Relaxed surfaces of BaCaZn (Cmcm)

Miller indices refer to the conventional cell with roughly a = 4.5 Å, b = 23.4 Å, c = 4.5 Å. A slab's termination, or an adsorbate's site, needn't be the most stable one. Unless it was free, the lattice is the bulk crystal's, which may come from another functional.

A (010) slab (2 Ba, 2 Ca and 2 Zn atoms), relaxed in r2SCAN+rVV10:
6
Lattice="4.4359 0 0 0 4.4427 0 0 0 24.1134" pbc="T T F"
Ba 1.109 0 7.932
Ca 3.327 2.221 10.578
Zn 1.109 0 11.366
Zn 3.327 0 12.748
Ca 1.109 2.221 13.536
Ba 3.327 0 16.181
